Relaxed structures from a DFT study of Cu on Zn's site next to interstitial H in ZnO (P63mc)

They can include metastable forms and reference structures, such as a clean host or a free molecule. Learned potentials proposed many of the starting structures, and made any amorphous part.

A periodic cell (CuHO150Zn149), relaxed in r2SCAN:
301
Lattice="16.1778 0 0 -8.0889 14.0103 0 0 0 15.6339" pbc="T T T"
Zn -0.048 1.897 0.036
Zn 3.288 1.939 0.018
Zn 6.496 1.883 0.004
Zn 9.71 1.873 0.001
Zn 12.925 1.883 0.003
Zn -1.627 4.681 0.005
Zn 4.868 4.688 0.005
Zn 8.094 4.673 0.001
Zn 11.323 4.67 0.002
Zn -3.232 7.461 0.005
Zn 6.461 7.455 0.003
Zn 9.71 7.451 0.003
Zn 8.069 10.145 0.037
Zn -4.853 10.219 0.036
Zn 4.835 10.265 0.001
Zn -3.149 13.088 0.018
Zn 0.021 13.082 0.005
Zn 3.214 13.077 0.003
Zn 6.349 13.125 0.037
O -6.461 13.083 1.902
O -0.012 1.877 2.001
O 3.247 1.887 1.988
O 6.478 1.873 1.98
O 9.709 1.869 1.979
O 12.942 1.867 1.979
O -1.621 4.672 1.982
O 1.617 4.674 1.976
O 4.858 4.678 1.981
O 8.091 4.673 1.979
O 11.324 4.671 1.979
O -3.236 7.47 1.982
O -0.002 7.472 1.977
O 3.235 7.473 1.977
O 6.472 7.478 1.979
O 9.705 7.474 1.979
O -4.853 10.261 2.001
O -1.616 10.273 1.976
O 1.618 10.275 1.977
O 4.851 10.274 1.977
O 8.085 10.272 1.985
O -3.215 13.078 1.988
O 0.008 13.078 1.981
O 3.24 13.076 1.979
O 6.466 13.076 1.985
Zn 1.62 0.905 2.559
Zn 4.856 0.937 2.608
Zn 8.091 0.935 2.609
Zn 11.324 0.934 2.609
Zn 14.558 0.936 2.624
Zn 0.001 3.744 2.615
Zn 3.235 3.749 2.615
Zn 6.472 3.739 2.609
Zn 9.707 3.737 2.608
Zn 12.942 3.737 2.609
Zn -1.618 6.539 2.61
Zn 1.616 6.54 2.604
Zn 4.853 6.544 2.611
Zn 8.088 6.54 2.609
Zn 11.324 6.539 2.609
Zn -3.229 9.339 2.615
Zn 0 9.34 2.604
Zn 3.232 9.339 2.606
Zn 6.464 9.344 2.62
Zn 9.706 9.339 2.624
Zn -1.607 12.137 2.615
Zn 1.621 12.14 2.611
Zn 4.852 12.136 2.62
Zn -4.879 12.161 2.559
Zn 8.136 12.171 2.565
O 1.619 0.937 4.559
O 4.857 0.937 4.585
O 8.091 0.935 4.586
O 11.324 0.935 4.585
O 14.556 0.933 4.596
O -0.001 3.741 4.591
O 3.236 3.744 4.59
O 6.472 3.739 4.586
O 9.706 3.737 4.585
O 12.94 3.736 4.586
O -1.619 6.539 4.587
O 1.617 6.541 4.582
O 4.854 6.542 4.587
O 8.088 6.539 4.585
O 11.323 6.538 4.586
O -3.232 9.338 4.591
O 0.001 9.34 4.582
O 3.235 9.341 4.583
O 6.469 9.342 4.592
O 9.703 9.339 4.596
O -4.851 12.144 4.559
O -1.612 12.141 4.59
O 1.62 12.143 4.587
O 4.853 12.141 4.592
O 8.09 12.144 4.559
Zn 0.009 1.866 5.199
Zn 3.23 1.867 5.196
Zn 6.471 1.869 5.211
Zn 9.707 1.87 5.213
Zn 12.94 1.869 5.216
Zn -1.62 4.671 5.214
Zn 1.617 4.674 5.214
Zn 4.855 4.672 5.214
Zn 8.09 4.671 5.213
Zn 11.324 4.671 5.213
Zn -3.237 7.471 5.214
Zn -0.001 7.473 5.211
Zn 3.234 7.473 5.212
Zn 6.472 7.473 5.215
Zn 9.706 7.471 5.216
Zn -4.851 10.285 5.199
Zn -1.616 10.273 5.214
Zn 1.616 10.274 5.212
Zn 4.85 10.273 5.217
Zn 8.088 10.287 5.207
Zn -6.468 13.079 5.186
Zn -3.24 13.074 5.196
Zn 0.002 13.078 5.214
Zn 3.236 13.079 5.215
Zn 6.481 13.071 5.207
O 0 1.868 7.181
O 3.235 1.869 7.179
O 6.472 1.869 7.189
O 9.706 1.869 7.19
O 12.939 1.869 7.193
O -1.62 4.671 7.191
O 1.617 4.672 7.191
O 4.854 4.671 7.191
O 8.089 4.67 7.19
O 11.323 4.67 7.191
O -3.237 7.471 7.191
O -0.001 7.473 7.189
O 3.233 7.472 7.189
O 6.47 7.472 7.192
O 9.705 7.47 7.193
O -4.854 10.276 7.181
O -1.618 10.274 7.191
O 1.616 10.274 7.189
O 4.85 10.273 7.193
O 8.087 10.277 7.188
O -6.473 13.076 7.173
O -3.236 13.077 7.179
O 0 13.078 7.191
O 3.234 13.077 7.192
O 6.472 13.074 7.188
Zn 1.619 0.934 7.803
Zn 4.851 0.934 7.805
Zn 8.088 0.935 7.816
Zn 11.322 0.935 7.818
Zn 14.561 0.935 7.806
Zn -0.001 3.735 7.81
Zn 3.235 3.734 7.811
Zn 6.471 3.736 7.816
Zn 9.706 3.737 7.817
Zn 12.941 3.737 7.818
Zn -1.618 6.539 7.817
Zn 1.616 6.538 7.817
Zn 4.851 6.538 7.815
Zn 8.088 6.537 7.818
Zn 11.324 6.538 7.818
Zn -3.238 9.341 7.811
Zn -0.002 9.34 7.817
Zn 3.231 9.339 7.817
Zn 6.471 9.341 7.812
Zn 9.708 9.342 7.806
Zn -4.854 12.145 7.803
Zn -1.621 12.144 7.811
Zn 1.616 12.141 7.815
Zn 4.853 12.143 7.812
Zn 8.093 12.146 7.814
O 1.617 0.936 9.784
O 4.853 0.935 9.785
O 8.088 0.935 9.793
O 11.322 0.935 9.795
O 14.556 0.936 9.787
O -0.002 3.737 9.789
O 3.233 3.737 9.79
O 6.471 3.736 9.793
O 9.705 3.736 9.795
O 12.94 3.737 9.795
O -1.62 6.538 9.794
O 1.614 6.537 9.795
O 4.849 6.538 9.793
O 8.088 6.537 9.795
O 11.323 6.538 9.795
O -3.237 9.339 9.789
O -0.004 9.339 9.795
O 3.23 9.338 9.794
O 6.466 9.338 9.792
O 9.706 9.338 9.787
O -4.853 12.142 9.784
O -1.619 12.141 9.79
O 1.614 12.14 9.793
O 4.848 12.141 9.792
O 8.087 12.142 9.799
Zn -0.002 1.869 10.411
Zn 3.237 1.869 10.413
Zn 6.469 1.868 10.418
Zn 9.704 1.869 10.422
Zn 12.94 1.87 10.418
Zn -1.618 4.67 10.419
Zn 1.615 4.668 10.419
Zn 4.851 4.669 10.416
Zn 8.087 4.669 10.422
Zn 11.323 4.67 10.421
Zn -3.236 7.473 10.419
Zn -0.003 7.472 10.421
Zn 3.231 7.47 10.42
Zn 6.468 7.468 10.416
Zn 9.706 7.471 10.418
Zn -4.854 10.274 10.411
Zn -1.622 10.274 10.419
Zn 1.613 10.273 10.42
Zn 4.847 10.272 10.415
Zn 8.087 10.265 10.405
Zn -6.465 13.081 10.406
Zn -3.235 13.078 10.413
Zn -0.003 13.077 10.416
Zn 3.229 13.077 10.416
Zn 6.461 13.081 10.405
O -0.008 1.867 12.389
O 3.239 1.87 12.391
O 6.471 1.869 12.397
O 9.705 1.869 12.4
O 12.937 1.869 12.398
O -1.62 4.669 12.397
O 1.613 4.666 12.397
O 4.854 4.669 12.394
O 8.088 4.669 12.4
O 11.322 4.67 12.4
O -3.238 7.472 12.397
O -0.003 7.471 12.399
O 3.231 7.469 12.398
O 6.468 7.466 12.395
O 9.704 7.469 12.398
O -4.859 10.269 12.389
O -1.624 10.274 12.397
O 1.612 10.273 12.398
O 4.846 10.271 12.395
O 8.083 10.263 12.393
O -6.472 13.077 12.393
O -3.233 13.08 12.391
O -0.001 13.079 12.394
O 3.228 13.078 12.395
O 6.457 13.079 12.393
Zn 8.083 12.14 12.927
Zn 1.615 0.948 13.02
Zn 4.853 0.935 13.026
Zn 8.087 0.934 13.024
Zn 11.32 0.934 13.024
Zn 14.556 0.94 13.019
Zn -0.004 3.734 13.03
Zn 3.235 3.738 13.02
Zn 6.469 3.736 13.024
Zn 9.705 3.736 13.026
Zn 12.941 3.738 13.024
Zn -1.621 6.538 13.024
Zn 1.612 6.535 13.026
Zn 4.848 6.535 13.021
Zn 8.086 6.536 13.024
Zn 11.325 6.537 13.024
Zn -3.241 9.339 13.03
Zn -0.007 9.339 13.026
Zn 3.227 9.336 13.024
Zn 6.459 9.331 13.015
Zn 9.709 9.335 13.019
Zn -4.843 12.134 13.02
Zn -1.617 12.142 13.02
Zn 1.611 12.141 13.021
Zn 4.838 12.138 13.015
O 8.1 0.935 15.004
O 11.323 0.932 15.004
O 14.543 0.939 15.001
O 4.881 0.951 15.005
O 1.596 1.124 14.993
O 6.477 3.746 15.004
O 9.708 3.738 15.005
O 12.938 3.741 15.003
O -0.017 3.755 15.005
O 3.25 3.78 14.997
O -1.618 6.539 15.001
O 1.612 6.539 15.003
O 4.847 6.545 14.999
O 8.085 6.54 15.004
O 11.326 6.534 15.003
O -3.229 9.318 15.005
O -0.003 9.336 15.003
O 3.224 9.335 15.002
O 6.442 9.32 14.995
O 9.702 9.324 15.001
O -4.7 12.03 14.993
O 7.915 12.043 14.965
O -1.574 12.134 14.997
O 1.619 12.135 14.999
O 4.821 12.129 14.994
H 8.699 12.496 15.346
Cu -5.79 13.471 15.402
Zn 1.61 4.67 15.63
Zn -0.003 7.471 15.632
Zn 3.227 7.469 15.632
Zn -1.622 10.269 15.63
Zn 1.609 10.27 15.632
